Relaxed structures from a DFT study of Ta substituting for Ti at the (011) twin boundary in C54 TiSi2

They can include metastable forms and reference structures, such as a clean host or a free molecule. Learned potentials proposed many of the starting structures, and made any amorphous part.

A slab (Si128TaTi63), relaxed in r2SCAN with the first 40 atoms held:
192
Lattice="9.5577 5.9227 0 -9.5577 5.9227 0 0 0 36.36" pbc="T T F"
Si 0.636 0.672 14.702
Si -5.349 3.63 14.705
Si -0.57 3.63 14.705
Si 4.209 3.63 14.705
Si -4.143 6.595 14.702
Si 0.636 6.595 14.702
Si 5.415 6.595 14.702
Si -0.57 9.553 14.705
Si -2.964 2.669 15.547
Si 1.815 2.669 15.547
Si -6.527 5.633 15.548
Si -1.748 5.633 15.548
Si 3.031 5.633 15.548
Si 7.81 5.633 15.548
Si -2.964 8.592 15.547
Si 1.815 8.592 15.547
Ti -0.604 1.732 16.701
Ti -4.108 4.691 16.7
Ti 0.671 4.692 16.7
Ti 5.45 4.691 16.7
Ti -5.383 7.656 16.701
Ti -0.604 7.655 16.701
Ti 4.175 7.655 16.701
Ti 0.671 10.614 16.7
Si -2.963 2.673 17.856
Si 1.816 2.673 17.856
Si -6.526 5.635 17.856
Si -1.747 5.635 17.856
Si 3.032 5.635 17.856
Si 7.811 5.635 17.856
Si -2.963 8.596 17.856
Si 1.816 8.596 17.856
Si 0.637 0.671 18.694
Si -5.348 3.632 18.695
Si -0.569 3.632 18.695
Si 4.21 3.632 18.695
Si -4.142 6.594 18.694
Si 0.637 6.594 18.694
Si 5.416 6.594 18.694
Si -0.569 9.555 18.695
Si -0.192 3.085 6.503
Si 4.554 8.99 6.493
Si -0.371 9.083 6.482
Si -4.81 8.843 6.559
Si -0.659 11.341 6.837
Si -5.454 5.326 6.916
Si -0.673 5.345 6.918
Si 4.205 5.257 6.886
Ti 1.804 10.206 7.736
Ti -1.778 1.429 7.803
Ti -2.969 4.284 7.754
Ti 1.811 4.316 7.765
Ta 6.638 4.288 7.765
Ti -6.569 7.344 7.778
Ti 3.044 7.283 7.804
Ti -1.804 7.354 7.79
Si 0.65 0.407 8.735
Si -4.127 6.34 8.722
Si 0.66 6.349 8.728
Si 5.431 6.353 8.715
Si -5.35 3.388 8.812
Si -0.564 3.406 8.818
Si 4.199 3.391 8.817
Si -0.537 9.314 8.825
Si -2.97 2.441 9.733
Si 1.8 2.434 9.728
Si -6.512 5.358 9.71
Si -1.732 5.362 9.72
Si 3.047 5.355 9.742
Si -2.974 8.357 9.742
Si 1.817 8.358 9.708
Si 7.855 5.352 9.767
Ti -0.565 1.487 10.708
Ti -4.14 4.473 10.719
Ti 0.644 4.475 10.723
Ti 5.428 4.47 10.719
Ti -5.346 7.398 10.706
Ti -0.569 7.401 10.703
Ti 4.211 7.396 10.704
Ti 0.65 10.389 10.727
Si -1.756 3.531 11.685
Si 3.024 3.524 11.685
Si -7.729 6.508 11.666
Si -2.952 6.498 11.678
Si 1.83 6.505 11.673
Si 6.606 6.507 11.668
Si -1.755 9.45 11.69
Si 3.023 9.447 11.683
Si 0.621 2.518 12.72
Si -5.336 5.478 12.722
Si -0.554 5.48 12.724
Si 4.224 5.477 12.724
Si -4.159 8.44 12.722
Si 0.622 8.441 12.717
Si 5.397 8.444 12.716
Si -0.552 11.402 12.727
Ti -1.75 1.593 13.668
Ti -2.966 4.553 13.673
Ti 1.815 4.552 13.673
Ti 6.592 4.553 13.676
Ti -6.529 7.515 13.67
Ti -1.749 7.517 13.669
Ti 3.029 7.516 13.67
Ti 1.814 10.476 13.671
Ti -1.744 1.595 19.729
Ti -2.966 4.557 19.727
Ti 1.812 4.556 19.727
Ti 6.591 4.557 19.727
Ti -6.523 7.518 19.729
Ti -1.744 7.518 19.729
Ti 3.034 7.518 19.729
Ti 1.812 10.479 19.727
Si 0.624 2.529 20.683
Si -5.334 5.487 20.682
Si -0.555 5.488 20.682
Si 4.223 5.487 20.682
Si -4.155 8.451 20.683
Si 0.624 8.452 20.683
Si 5.403 8.452 20.683
Si -0.555 11.41 20.682
Si -1.756 3.54 21.724
Si 3.023 3.54 21.724
Si -7.737 6.497 21.721
Si -2.958 6.497 21.721
Si 1.821 6.497 21.721
Si 6.6 6.497 21.721
Si -1.756 9.463 21.724
Si 3.023 9.463 21.724
Ti -0.562 1.497 22.678
Ti -4.153 4.46 22.681
Ti 0.626 4.46 22.681
Ti 5.405 4.46 22.681
Ti -5.341 7.42 22.678
Ti -0.562 7.42 22.678
Ti 4.217 7.42 22.678
Ti 0.626 10.382 22.681
Si -2.954 2.422 23.634
Si 1.825 2.422 23.634
Si -6.539 5.382 23.639
Si -1.76 5.382 23.639
Si 3.019 5.382 23.639
Si 7.798 5.382 23.639
Si -2.954 8.345 23.634
Si 1.825 8.345 23.634
Si 0.633 0.456 24.668
Si -5.336 3.436 24.684
Si -0.557 3.436 24.684
Si 4.222 3.436 24.684
Si -4.146 6.379 24.668
Si 0.633 6.379 24.668
Si 5.412 6.379 24.668
Si -0.557 9.359 24.684
Ti -1.743 1.409 25.631
Ti -6.522 7.332 25.631
Ti -1.743 7.332 25.631
Ti 3.036 7.332 25.631
Ti -2.955 4.339 25.654
Ti 1.823 4.339 25.654
Ti 6.602 4.339 25.655
Ti 1.823 10.262 25.655
Si 0.665 2.294 26.633
Si -5.355 5.304 26.633
Si -0.576 5.304 26.633
Si 4.202 5.304 26.633
Si -4.114 8.217 26.633
Si 0.664 8.217 26.633
Si 5.443 8.217 26.633
Si -0.576 11.227 26.633
Si -7.723 6.258 27.54
Si -2.945 6.258 27.54
Si 1.834 6.258 27.54
Si 6.613 6.258 27.54
Si -1.722 3.275 27.624
Si 3.057 3.275 27.624
Si -1.721 9.197 27.624
Si 3.057 9.197 27.624
Ti -0.564 1.225 28.611
Ti -4.158 4.273 28.557
Ti 0.621 4.273 28.557
Ti 5.399 4.273 28.557
Ti -5.343 7.147 28.611
Ti -0.564 7.147 28.611
Ti 4.215 7.147 28.611
Ti 0.621 10.196 28.557
Si -3.042 2.276 29.452
Si 1.737 2.276 29.452
Si -3.042 8.199 29.452
Si 1.737 8.199 29.452
Si -7.383 5.937 29.86
Si -2.604 5.937 29.86
Si 2.175 5.937 29.859
Si 6.953 5.937 29.86
